Relaxed structures from a DFT study of self-trapped holes (a peroxide at charge +2) in amorphous In-Ga-Zn oxide (In:Ga:Zn = 1:2:1)

They can include metastable forms and reference structures, such as a clean host or a free molecule. Learned potentials proposed many of the starting structures, and made any amorphous part.

A periodic cell (Ga36In18O99Zn18, charge +2), relaxed in r2SCAN:
171
Lattice="12.9681 0 0 0 12.9681 0 0 0 12.9681" pbc="T T T"
In 8.556 12.826 0.034
Ga 11.404 8.35 0.141
Ga 5.816 10.757 0.126
Ga 1.205 6.355 0.233
O 5.184 4.942 0.396
O 12.771 4.961 0.377
O 2.576 7.729 0.355
O 11.616 10.197 0.4
Zn 3.439 3.988 0.464
O 2.187 12.935 0.623
Ga 1.732 1.814 0.701
O 6.837 9.285 0.688
Ga 8.625 9.786 0.742
O 9.663 8.21 0.765
In 11.169 1.5 0.872
O 12.946 7.688 0.924
O 3.666 2.128 1.048
O 7.212 11.809 1.115
O 4.7 11.931 1.125
O 7.737 3.634 1.166
Ga 9.126 6.472 1.177
O 2.318 5.31 1.333
O 9.234 1.097 1.607
O 7.357 6.562 1.587
O 1.685 10.411 1.562
Ga 6.509 4.955 1.682
Zn 3.453 6.744 1.807
O 11.864 12.642 1.925
Ga 12.921 4.155 2.023
Ga 0.816 8.906 2.072
O 1.101 2.685 2.207
O 11.357 3.132 2.196
Zn 6.387 8.151 2.227
Ga 11.241 10.898 2.159
O 9.413 10.605 2.269
Ga 6.07 12.604 2.349
O 6.404 1.458 2.416
Ga 8.039 2.235 2.375
O 10.346 5.882 2.365
In 2.886 11.862 2.477
Zn 4.566 2.03 2.764
O 4.615 7.704 2.891
O 12.25 9.546 2.975
O 1.827 7.915 3.274
O 4.308 0.172 3.411
O 6.282 4.738 3.47
Ga 12.265 0.04 3.685
O 1.193 0.108 3.672
O 3.742 3.482 3.693
O 0.488 4.852 3.702
O 7.306 8.726 3.839
Ga 10.693 2.906 3.899
O 8.833 2.982 3.862
O 6.694 11.731 3.863
Ga 3.46 8.638 3.971
O 3.575 10.503 4.046
In 1.795 3.224 4.13
Ga 10.616 6.144 4.106
In 8.376 10.56 4.141
Zn 0.693 6.734 4.297
O 11.375 11.531 4.425
O 11.428 1.374 4.582
O 1.534 1.117 4.682
Ga 4.92 4.405 4.7
Ga 11.59 9.433 4.714
O 11.818 7.385 4.759
O 11.036 4.441 4.91
In 7.79 4.321 5.09
O 9.059 6.353 5.143
O 9.8 9.31 5.148
In 5.112 12.191 5.088
Ga 7.583 7.584 5.192
O 6.043 3.2 5.565
O 3.259 8.342 5.795
Zn 10.454 12.656 5.835
O 6.697 6.087 5.852
O 4.053 5.28 6.089
Zn 3.028 10.237 6.075
O 1.562 11.467 6.124
O 8.71 11.438 6.207
Ga 2.019 0.274 6.266
O 1.538 3.477 6.271
In 12.651 4.52 6.261
O 0.869 6.362 6.252
O 12.637 9.452 6.268
O 3.782 0.196 6.52
O 6.174 0.366 6.662
O 9.425 1.144 6.663
Zn 2.766 6.716 6.694
O 4.911 10.685 6.717
O 7.603 8.611 6.752
O 8.853 4.092 6.944
Ga 9.144 9.672 6.921
Ga 0.076 11.037 7.101
Ga 5.478 5.816 7.209
In 12.364 7.596 7.168
In 9.415 6.204 7.266
In 5.555 2.382 7.366
Ga 10.037 2.665 7.357
O 11.891 2.844 7.382
O 11.572 12.036 7.356
Zn 5.859 9.15 7.453
O 11.469 5.659 7.657
O 10.275 8.124 7.67
In 8.005 12.964 7.66
Ga 2.463 3.871 7.848
Ga 4.979 12.24 7.809
O 1.203 0.664 7.873
O 5.149 7.383 8.07
O 5.983 4.422 8.232
O 3.722 2.598 8.34
O 2.636 5.641 8.413
Ga 0.093 2.019 8.553
O 9.168 10.279 8.709
O 7.043 1.911 8.814
O 0.936 10.952 8.801
Zn 10.573 11.715 8.92
O 6.495 12.095 8.964
In 7.767 3.937 9.107
O 9.747 3.031 9.206
O 12.831 8.197 9.18
O 3.729 11.921 9.153
Ga 1.98 12.454 9.173
O 1.287 3.276 9.273
Zn 10.795 4.713 9.32
O 9.001 5.743 9.305
O 5.91 9.483 9.517
O 9.172 12.881 9.532
In 10.323 8.61 9.764
O 12.08 1.303 9.947
Ga 5.397 7.756 9.882
Ga 0.279 9.817 10.103
Ga 2.935 5.951 10.205
In 7.744 10.391 10.287
O 11.416 10.395 10.277
In 3.22 2.419 10.423
Zn 4.769 10.898 10.401
In 6.536 0.687 10.484
Zn 12.754 6.717 10.474
O 3.642 7.638 10.522
O 1.888 0.65 10.572
In 10.028 1.488 10.613
O 12.029 4.875 10.695
O 8.516 8.472 10.716
O 4.019 4.555 10.794
O 6.321 6.588 10.919
Zn 8.313 6.604 11.068
O 7.161 3.999 11.169
Ga 0.193 0.692 11.326
O 4.705 1.207 11.274
Zn 0.662 3.993 11.326
O 1.423 6.003 11.301
O 11.366 7.699 11.412
O 1.495 9.704 11.451
O 6.44 11.61 11.487
Ga 5.642 5.004 11.552
O 12.915 11.902 11.66
O 8.018 1.477 11.763
Ga 3.019 8.765 11.921
Ga 11.118 11.301 11.947
O 2.128 3.059 12.147
O 4.353 10.009 12.067
O 10.558 0.117 12.221
O 9.147 10.84 12.202
O 10.19 2.952 12.264
Ga 8.386 3.415 12.428
Zn 11.039 4.781 12.418
O 9.205 5.518 12.512
O 12.964 1.754 12.796
Zn 4.064 0.482 12.933
Zn 1.258 11.247 12.867

A periodic cell (Ga36In18O99Zn18, charge +2), relaxed in HSE06:
171
Lattice="12.9681 0 0 0 12.9681 0 0 0 12.9681" pbc="T T T"
In 8.563 12.83 0.031
Ga 11.404 8.369 0.148
Ga 5.824 10.758 0.116
Ga 1.204 6.363 0.228
O 2.576 7.731 0.318
Zn 3.442 3.991 0.448
O 5.197 4.943 0.393
O 12.773 4.97 0.381
O 11.598 10.212 0.424
O 2.2 12.936 0.634
Ga 1.739 1.81 0.7
O 6.845 9.302 0.706
O 9.667 8.218 0.772
Ga 8.632 9.795 0.754
In 11.167 1.5 0.867
O 12.95 7.706 0.919
O 3.675 2.133 1.041
O 7.212 11.83 1.098
O 4.712 11.924 1.122
O 7.719 3.616 1.156
Ga 9.125 6.483 1.18
O 2.329 5.322 1.309
O 9.229 1.119 1.583
O 7.359 6.556 1.601
O 1.676 10.415 1.569
Ga 6.516 4.951 1.683
Zn 3.458 6.77 1.766
O 11.837 12.658 1.936
Ga 12.943 4.148 2.014
Ga 0.8 8.919 2.084
O 1.126 2.689 2.203
O 11.378 3.126 2.189
Zn 6.392 8.151 2.24
Ga 11.224 10.915 2.191
O 9.4 10.606 2.29
Ga 8.037 2.236 2.381
O 10.323 5.892 2.382
Ga 6.08 12.593 2.35
O 6.413 1.442 2.454
In 2.898 11.844 2.473
Zn 4.561 2.009 2.762
O 4.607 7.713 2.879
O 12.241 9.558 2.987
O 1.813 7.916 3.266
O 4.31 0.146 3.406
O 6.275 4.711 3.466
O 1.175 0.122 3.696
Ga 12.248 0.059 3.689
O 3.738 3.43 3.744
O 0.512 4.842 3.687
Ga 10.7 2.925 3.887
O 8.84 3.007 3.85
O 7.323 8.716 3.85
O 6.692 11.72 3.867
Ga 3.446 8.629 3.962
O 3.555 10.488 4.03
In 1.787 3.214 4.139
Ga 10.616 6.146 4.114
In 8.367 10.548 4.156
Zn 0.688 6.722 4.295
O 11.356 11.544 4.407
O 11.422 1.397 4.577
O 1.52 1.107 4.685
Ga 4.921 4.39 4.701
O 11.816 7.39 4.75
Ga 11.583 9.413 4.719
O 11.067 4.449 4.902
In 7.787 4.312 5.099
In 5.133 12.221 5.094
O 9.081 6.36 5.172
Ga 7.606 7.581 5.204
O 9.801 9.325 5.168
O 6.049 3.212 5.59
O 6.72 6.081 5.844
O 3.245 8.337 5.782
Zn 10.44 12.641 5.841
O 4.073 5.298 6.072
Zn 3.041 10.241 6.052
O 1.555 11.458 6.132
O 8.692 11.434 6.22
Ga 2.011 0.259 6.261
O 1.529 3.499 6.277
In 12.646 4.522 6.28
O 0.851 6.366 6.258
O 12.619 9.446 6.275
O 3.772 0.179 6.508
O 6.16 0.389 6.67
O 9.414 1.136 6.67
Zn 2.76 6.704 6.684
O 7.602 8.619 6.748
O 4.921 10.699 6.7
O 8.87 4.088 6.932
Ga 9.136 9.673 6.935
Ga 0.07 11.029 7.101
Ga 5.494 5.817 7.192
In 12.362 7.599 7.179
In 9.433 6.192 7.275
In 5.561 2.404 7.385
Ga 10.032 2.655 7.357
O 11.884 2.847 7.396
Zn 5.859 9.156 7.446
O 11.566 12.02 7.352
In 7.987 0.001 7.657
O 11.475 5.662 7.662
O 10.273 8.117 7.692
Ga 4.961 12.245 7.801
O 1.204 0.661 7.868
Ga 2.451 3.862 7.861
O 5.163 7.379 8.058
O 6.004 4.433 8.225
O 3.727 2.608 8.349
O 2.641 5.628 8.415
Ga 0.089 2.009 8.554
O 9.162 10.276 8.724
O 7.031 1.922 8.825
O 0.92 10.957 8.802
Zn 10.565 11.718 8.921
O 6.472 12.116 8.957
In 7.769 3.935 9.112
O 3.716 11.907 9.141
O 9.738 3.021 9.202
O 12.836 8.201 9.177
Ga 1.974 12.448 9.167
O 1.281 3.263 9.273
Zn 10.795 4.696 9.322
O 8.997 5.726 9.293
O 5.926 9.471 9.511
O 9.17 12.9 9.511
In 10.333 8.626 9.77
Ga 5.4 7.747 9.865
O 12.079 1.303 9.952
Ga 0.276 9.818 10.101
Ga 2.941 5.946 10.203
In 7.748 10.36 10.3
O 11.418 10.406 10.285
In 3.221 2.404 10.424
Zn 4.787 10.894 10.382
In 6.533 0.68 10.475
Zn 12.75 6.723 10.482
O 3.649 7.634 10.507
O 1.878 0.647 10.56
In 10.026 1.482 10.605
O 12.02 4.884 10.701
O 8.537 8.466 10.718
O 4.022 4.555 10.803
O 6.319 6.584 10.908
Zn 8.315 6.595 11.063
O 7.169 4.004 11.169
Ga 0.192 0.691 11.328
O 4.703 1.19 11.259
Zn 0.67 4.007 11.318
O 1.425 6.003 11.294
O 11.386 7.743 11.412
O 1.508 9.718 11.431
O 6.459 11.591 11.472
Ga 5.647 5.005 11.551
O 12.91 11.907 11.676
O 8.006 1.46 11.755
Ga 3.026 8.772 11.896
Ga 11.121 11.305 11.962
O 2.128 3.043 12.136
O 4.363 10.009 12.052
O 10.551 0.122 12.214
O 9.151 10.845 12.216
O 10.172 2.945 12.251
Ga 8.368 3.376 12.426
Zn 11.031 4.771 12.423
O 9.214 5.537 12.522
O 12.966 1.739 12.805
Zn 4.073 0.486 12.939
Zn 1.268 11.25 12.867

A periodic cell (Ga36In18O99Zn18), relaxed in r2SCAN:
171
Lattice="12.9681 0 0 0 12.9681 0 0 0 12.9681" pbc="T T T"
In 8.59 12.874 0.022
Ga 5.866 10.721 0.075
O 5.135 4.908 0.313
Ga 1.186 6.37 0.287
Ga 11.436 8.46 0.259
O 12.733 5.026 0.413
O 2.643 7.587 0.394
Zn 3.389 3.996 0.45
Ga 1.747 1.762 0.648
O 6.938 9.307 0.636
O 11.623 10.322 0.566
O 2.235 12.884 0.607
O 9.68 8.278 0.846
Ga 8.694 9.891 0.825
In 11.239 1.541 0.89
O 12.957 7.747 1.036
O 4.771 11.913 1.042
O 3.669 2.132 1.056
O 7.699 3.638 1.089
Ga 9.069 6.532 1.14
O 7.273 11.813 1.103
O 2.164 5.197 1.4
O 9.265 1.155 1.589
Ga 6.441 4.94 1.619
O 7.293 6.554 1.559
O 1.655 10.376 1.589
Ga 0.111 4.14 2
Zn 3.431 6.609 2.037
O 11.347 3.291 2.055
O 12.056 12.843 2.078
O 1.033 2.514 2.171
Zn 6.388 8.191 2.163
Ga 8.015 2.272 2.324
Ga 0.772 8.921 2.255
Ga 6.104 12.6 2.323
O 6.402 1.45 2.374
O 10.181 5.922 2.413
O 9.463 10.726 2.357
Ga 11.294 11.137 2.433
In 3.048 11.677 2.362
O 4.554 8.116 2.564
Zn 4.57 2.037 2.799
O 12.232 9.647 3.133
O 4.308 0.099 3.307
O 6.064 4.544 3.332
O 1.792 7.985 3.424
Ga 10.635 3.153 3.749
O 8.768 3.082 3.792
O 0.497 4.596 3.811
O 7.316 8.73 3.81
Ga 12.355 0.388 3.87
O 6.673 11.739 3.862
O 3.485 5.967 3.955
Ga 3.528 8.531 4.006
O 3.619 3.045 4.063
Ga 10.46 6.215 4.136
O 3.582 10.477 4.093
In 1.631 2.79 4.216
In 8.338 10.566 4.17
Zn 1.552 6.205 4.253
O 11.36 11.86 4.388
O 1.165 0.709 4.504
O 11.617 1.875 4.568
Ga 4.54 4.567 4.601
Ga 11.579 9.159 4.78
O 10.901 4.567 4.912
O 11.653 7.312 4.93
In 7.582 4.367 4.992
In 5.012 12.12 5.034
O 8.84 6.34 5.168
Ga 7.392 7.586 5.194
O 9.813 9.425 5.186
O 5.857 3.407 5.568
O 6.311 6.154 5.639
O 3.387 8.318 5.865
Zn 10.34 12.483 5.899
Ga 1.859 0.161 6.113
In 12.64 4.481 6.091
Zn 3.001 10.184 6.088
O 1.488 11.323 6.149
O 0.921 6.29 6.177
O 1.433 3.328 6.342
O 12.601 9.363 6.324
O 8.596 11.401 6.266
O 3.633 0.093 6.404
O 3.838 5.012 6.482
O 6.058 0.407 6.61
O 9.409 1.075 6.617
O 7.527 8.594 6.747
O 4.893 10.676 6.72
Zn 2.769 6.739 6.781
O 8.78 4.049 6.866
Ga 9.099 9.61 6.958
In 12.406 7.475 7.146
Ga 10.017 2.639 7.238
Ga 5.41 5.758 7.208
In 9.457 6.13 7.224
Ga 0.021 10.938 7.155
In 5.52 2.448 7.308
O 11.849 2.879 7.369
O 11.496 11.907 7.385
Zn 5.78 9.124 7.459
In 7.908 0.026 7.638
O 11.494 5.597 7.609
Ga 2.565 3.984 7.704
O 10.235 8.069 7.665
O 1.138 0.597 7.787
Ga 4.891 12.272 7.751
O 5.112 7.34 8.09
O 3.71 2.606 8.304
O 6.033 4.453 8.267
Ga 0.137 2.053 8.456
O 2.388 5.718 8.501
O 7.025 1.9 8.749
O 9.152 10.227 8.739
O 0.899 10.905 8.843
O 6.398 12.122 8.924
Zn 10.514 11.688 8.975
O 9.752 2.977 9.124
In 7.813 3.903 9.059
O 3.682 11.881 9.112
Ga 1.942 12.438 9.098
Zn 10.876 4.611 9.249
O 12.732 8.184 9.205
O 1.31 3.256 9.277
O 9.053 5.691 9.275
O 5.923 9.449 9.525
O 9.116 12.88 9.528
In 10.385 8.568 9.765
O 12.091 1.288 9.861
Ga 5.37 7.73 9.893
Ga 2.881 5.968 10.231
Ga 0.252 9.795 10.173
In 7.769 10.306 10.333
O 11.392 10.399 10.33
In 6.532 0.68 10.44
In 3.189 2.42 10.351
Zn 4.768 10.882 10.358
O 1.888 0.622 10.513
In 10.056 1.478 10.571
Zn 12.729 6.722 10.551
O 3.629 7.638 10.555
O 4.006 4.561 10.71
O 12.004 4.881 10.701
O 8.582 8.418 10.734
O 6.326 6.579 10.915
Zn 8.321 6.544 11.007
O 7.172 4.002 11.116
Ga 0.189 0.674 11.245
O 4.701 1.219 11.234
Zn 0.684 3.98 11.214
O 1.395 5.995 11.353
O 6.466 11.579 11.447
Ga 5.624 4.978 11.482
O 11.444 7.809 11.521
O 1.476 9.636 11.518
O 8.006 1.475 11.728
O 12.93 11.888 11.654
Ga 3.028 8.714 12.012
O 4.365 9.98 12.049
Ga 11.137 11.307 12.019
O 2.141 3.051 12.12
O 10.596 0.148 12.233
O 10.182 2.96 12.195
O 9.184 10.866 12.226
Ga 8.385 3.41 12.378
Zn 11.043 4.773 12.46
O 9.214 5.549 12.505
O 0.019 1.735 12.716
Zn 4.095 0.517 12.913
Zn 1.222 11.22 12.899

A periodic cell (Ga36In18O99Zn18, charge +1, net moment 1 μB), relaxed in r2SCAN:
171
Lattice="12.9681 0 0 0 12.9681 0 0 0 12.9681" pbc="T T T"
In 8.564 12.851 0.035
Ga 5.843 10.748 0.101
Ga 1.209 6.337 0.236
Ga 11.423 8.41 0.195
O 2.643 7.636 0.294
O 12.784 4.946 0.403
O 5.166 4.973 0.408
Zn 3.428 3.983 0.456
O 11.623 10.257 0.467
O 2.212 12.915 0.555
Ga 1.734 1.782 0.679
O 6.865 9.292 0.693
O 9.672 8.245 0.795
Ga 8.649 9.836 0.786
In 11.196 1.497 0.916
O 0.007 7.694 0.925
O 3.673 2.122 1.02
O 7.237 11.808 1.115
O 4.731 11.918 1.087
O 7.714 3.654 1.16
Ga 9.131 6.503 1.177
O 2.298 5.28 1.36
O 1.825 10.267 1.435
O 9.223 1.139 1.591
O 7.366 6.566 1.615
Ga 6.495 4.972 1.692
Zn 3.47 6.709 1.794
Ga 0.017 4.126 2.045
O 11.9 12.749 1.996
Ga 0.835 8.903 2.092
O 1.103 2.602 2.213
O 11.379 3.152 2.212
Zn 6.394 8.164 2.227
O 9.447 10.658 2.3
Ga 11.285 11.017 2.279
Ga 6.08 12.606 2.342
O 6.394 1.466 2.397
Ga 8.022 2.255 2.37
O 10.353 5.898 2.354
In 2.939 11.762 2.417
Zn 4.538 2.003 2.746
O 4.638 7.658 2.885
O 12.283 9.555 2.97
O 1.849 7.886 3.278
O 4.319 0.137 3.359
O 6.216 4.729 3.47
O 1.202 12.268 3.5
O 0.528 4.784 3.746
Ga 12.508 0.104 3.778
O 8.81 3.026 3.845
O 3.676 3.354 3.781
O 7.322 8.748 3.829
Ga 10.675 2.894 3.896
O 6.703 11.755 3.869
Ga 3.494 8.591 3.979
O 3.662 10.445 4.037
Ga 10.634 6.146 4.095
In 8.389 10.589 4.148
In 1.722 3.042 4.217
Zn 0.712 6.692 4.295
O 11.421 11.532 4.38
O 11.279 1.291 4.519
Ga 4.862 4.353 4.695
O 11.841 7.381 4.745
Ga 11.614 9.477 4.71
O 1.065 1.137 4.821
O 11.032 4.435 4.906
In 7.768 4.345 5.086
O 9.08 6.373 5.127
O 9.82 9.325 5.146
In 5.071 12.166 5.059
Ga 7.619 7.616 5.187
O 6.038 3.217 5.58
O 3.275 8.32 5.803
Zn 10.467 12.72 5.758
O 6.758 6.117 5.888
O 4.074 5.317 6.063
Zn 3.022 10.215 6.058
Ga 1.937 0.29 6.168
O 1.594 11.441 6.228
O 8.717 11.463 6.191
O 1.534 3.543 6.335
In 12.644 4.531 6.26
O 0.861 6.38 6.268
O 12.628 9.458 6.282
O 3.721 0.215 6.433
O 6.131 0.387 6.653
O 9.403 1.159 6.678
Zn 2.755 6.698 6.696
O 7.607 8.661 6.732
O 4.901 10.698 6.713
O 8.839 4.104 6.942
Ga 9.161 9.699 6.913
Ga 0.06 11.045 7.12
Ga 5.488 5.834 7.192
In 12.343 7.601 7.16
In 9.396 6.211 7.259
O 11.546 12.046 7.32
In 5.537 2.401 7.374
Ga 10.022 2.679 7.364
O 11.875 2.847 7.377
Zn 5.866 9.175 7.447
In 7.981 12.966 7.638
O 11.452 5.662 7.657
O 10.257 8.129 7.665
Ga 4.936 12.274 7.772
O 1.2 0.675 7.855
Ga 2.438 3.876 7.904
O 5.172 7.399 8.062
O 5.969 4.443 8.234
O 3.713 2.606 8.368
O 2.647 5.648 8.431
Ga 0.084 2.008 8.534
O 9.178 10.303 8.699
O 7.035 1.932 8.806
O 0.892 10.975 8.832
Zn 10.566 11.758 8.907
O 6.464 12.112 8.942
In 7.755 3.951 9.108
O 3.716 11.935 9.131
Ga 1.967 12.471 9.129
O 9.74 3.047 9.215
O 12.765 8.218 9.192
O 1.254 3.272 9.306
Zn 10.785 4.733 9.332
O 8.986 5.753 9.303
O 5.931 9.493 9.51
O 9.144 12.898 9.54
In 10.351 8.628 9.762
O 12.068 1.282 9.93
Ga 5.401 7.77 9.874
Ga 0.251 9.839 10.128
Ga 2.937 5.966 10.222
In 7.768 10.396 10.285
O 11.393 10.433 10.289
In 3.219 2.405 10.44
Zn 4.786 10.917 10.367
In 6.555 0.687 10.464
Zn 12.737 6.746 10.515
O 3.642 7.657 10.497
O 1.883 0.648 10.554
In 10.03 1.5 10.622
O 12.005 4.903 10.72
O 8.536 8.477 10.694
O 4.018 4.568 10.815
O 6.32 6.613 10.932
Zn 8.318 6.617 11.068
O 7.157 4.023 11.176
Ga 0.192 0.684 11.312
O 4.721 1.201 11.259
Zn 0.648 3.987 11.305
O 1.409 5.996 11.294
O 1.489 9.676 11.445
O 11.385 7.767 11.457
O 6.463 11.614 11.473
Ga 5.639 5.029 11.564
O 12.917 11.896 11.665
O 8.013 1.494 11.76
Ga 3.027 8.769 11.922
O 4.378 10.003 12.032
Ga 11.118 11.313 11.982
O 2.123 3.063 12.144
O 10.564 0.136 12.234
O 9.154 10.853 12.216
O 10.184 2.969 12.27
Ga 8.383 3.425 12.431
Zn 11.044 4.78 12.464
O 9.211 5.546 12.517
O 12.962 1.761 12.77
Zn 4.071 0.467 12.907
Zn 1.264 11.232 12.857

A periodic cell (Ga36In18O99Zn18), relaxed in r2SCAN:
171
Lattice="12.9681 0 0 0 12.9681 0 0 0 12.9681" pbc="T T T"
In 8.551 12.841 0.046
Ga 5.822 10.728 0.086
Ga 1.211 6.313 0.228
Ga 11.428 8.413 0.23
O 2.657 7.61 0.278
Zn 3.429 3.965 0.385
O 12.784 4.923 0.398
O 5.178 4.973 0.44
O 11.621 10.26 0.499
O 2.171 12.899 0.597
Ga 1.714 1.773 0.658
O 6.865 9.282 0.686
O 9.672 8.247 0.828
Ga 8.649 9.84 0.812
O 0.018 7.672 0.924
In 11.239 1.431 0.956
O 3.665 2.11 0.976
O 7.215 11.795 1.111
O 4.694 11.861 1.078
O 7.72 3.633 1.172
Ga 9.152 6.491 1.173
O 2.318 5.25 1.322
O 1.819 10.244 1.451
O 9.241 1.111 1.598
O 7.389 6.549 1.622
Ga 6.515 4.958 1.714
Zn 3.502 6.668 1.756
Ga 0.01 4.109 2.043
O 12.067 12.727 2.033
Ga 0.838 8.875 2.105
O 1.109 2.591 2.199
O 11.387 3.111 2.219
Zn 6.397 8.144 2.212
O 10.396 5.868 2.318
O 9.462 10.69 2.305
Ga 11.325 11.036 2.35
Ga 6.031 12.584 2.32
O 6.383 1.45 2.37
Ga 8.023 2.217 2.371
In 2.804 11.771 2.51
Zn 4.511 1.986 2.71
O 4.646 7.627 2.865
O 12.266 9.491 2.962
O 4.312 0.119 3.301
O 1.858 7.863 3.285
O 6.229 4.772 3.504
O 0.534 4.801 3.718
Ga 12.638 0.135 3.836
O 8.799 3.014 3.837
O 3.668 3.331 3.778
O 7.324 8.729 3.813
Ga 10.665 2.828 3.9
O 6.685 11.745 3.852
O 1.373 12.302 3.916
Ga 3.508 8.552 3.974
Ga 10.667 6.091 4.067
O 3.676 10.404 4.051
In 8.374 10.587 4.136
In 1.701 3.052 4.24
Zn 0.71 6.69 4.314
O 11.115 1.147 4.405
O 11.45 11.474 4.363
Ga 4.857 4.325 4.688
O 11.831 7.35 4.742
Ga 11.599 9.455 4.707
O 11.05 4.38 4.887
O 0.725 1.424 5.032
In 5.019 12.094 5.006
In 7.78 4.334 5.087
O 9.105 6.343 5.066
O 9.794 9.305 5.139
Ga 7.678 7.62 5.176
O 6.044 3.22 5.591
Ga 1.84 0.101 5.75
Zn 10.439 12.696 5.715
O 3.302 8.252 5.795
O 4.152 5.374 6.022
O 6.922 6.119 6.049
Zn 3.028 10.13 6.091
O 8.692 11.464 6.17
O 3.618 0.13 6.252
O 1.598 3.705 6.327
In 12.638 4.51 6.274
O 0.838 6.398 6.292
O 12.575 9.43 6.297
O 1.635 11.327 6.428
O 6.056 0.402 6.649
O 9.383 1.129 6.709
Zn 2.741 6.63 6.685
O 7.596 8.691 6.699
O 4.909 10.666 6.704
O 8.834 4.07 6.944
Ga 9.153 9.706 6.907
Ga 5.517 5.835 7.211
In 9.323 6.191 7.241
In 12.292 7.579 7.168
Ga 0.014 11.005 7.158
O 11.483 11.994 7.297
In 5.528 2.409 7.385
Ga 10.01 2.651 7.377
O 11.856 2.835 7.379
Zn 5.874 9.166 7.458
O 11.403 5.643 7.633
In 7.929 12.951 7.629
O 1.17 0.625 7.695
O 10.204 8.1 7.659
Ga 4.874 12.274 7.707
Ga 2.413 3.834 7.946
O 5.188 7.392 8.084
O 5.948 4.429 8.264
O 3.705 2.569 8.386
Ga 0.08 1.9 8.451
O 2.68 5.606 8.452
O 9.161 10.298 8.692
O 7.022 1.92 8.814
O 0.797 10.984 8.885
Zn 10.534 11.768 8.913
O 6.408 12.108 8.92
Ga 1.937 12.468 8.953
In 7.746 3.93 9.124
O 3.682 11.92 9.067
O 9.73 3.027 9.229
O 12.686 8.226 9.212
O 1.207 3.203 9.285
Zn 10.774 4.721 9.312
O 8.963 5.731 9.302
O 5.944 9.485 9.515
O 9.096 12.882 9.569
In 10.354 8.61 9.757
O 12.045 1.206 9.881
Ga 5.402 7.77 9.892
Ga 2.949 5.944 10.239
Ga 0.203 9.858 10.182
In 7.778 10.38 10.298
O 11.337 10.433 10.314
Zn 4.787 10.937 10.317
In 3.199 2.313 10.438
O 1.861 0.589 10.461
In 6.552 0.658 10.462
Zn 12.72 6.752 10.543
O 3.638 7.644 10.495
In 10.033 1.479 10.634
O 11.988 4.903 10.707
O 8.539 8.457 10.689
O 4.012 4.552 10.88
O 6.319 6.612 10.957
Zn 8.322 6.598 11.068
Zn 0.636 3.958 11.233
O 7.153 4.014 11.193
Ga 0.195 0.632 11.259
O 4.704 1.127 11.267
O 1.399 5.975 11.281
O 11.373 7.769 11.491
O 1.446 9.625 11.48
O 6.467 11.598 11.464
Ga 5.645 5.028 11.591
O 12.904 11.857 11.672
O 7.997 1.483 11.772
Ga 3.017 8.764 11.915
O 4.375 9.992 11.979
Ga 11.097 11.294 12.01
O 2.097 3.027 12.102
O 9.14 10.839 12.231
O 10.557 0.118 12.261
O 10.18 2.95 12.268
Ga 8.383 3.401 12.438
Zn 11.048 4.75 12.463
O 9.217 5.535 12.515
O 12.953 1.713 12.726
Zn 4.045 0.405 12.93
Zn 1.231 11.209 12.891
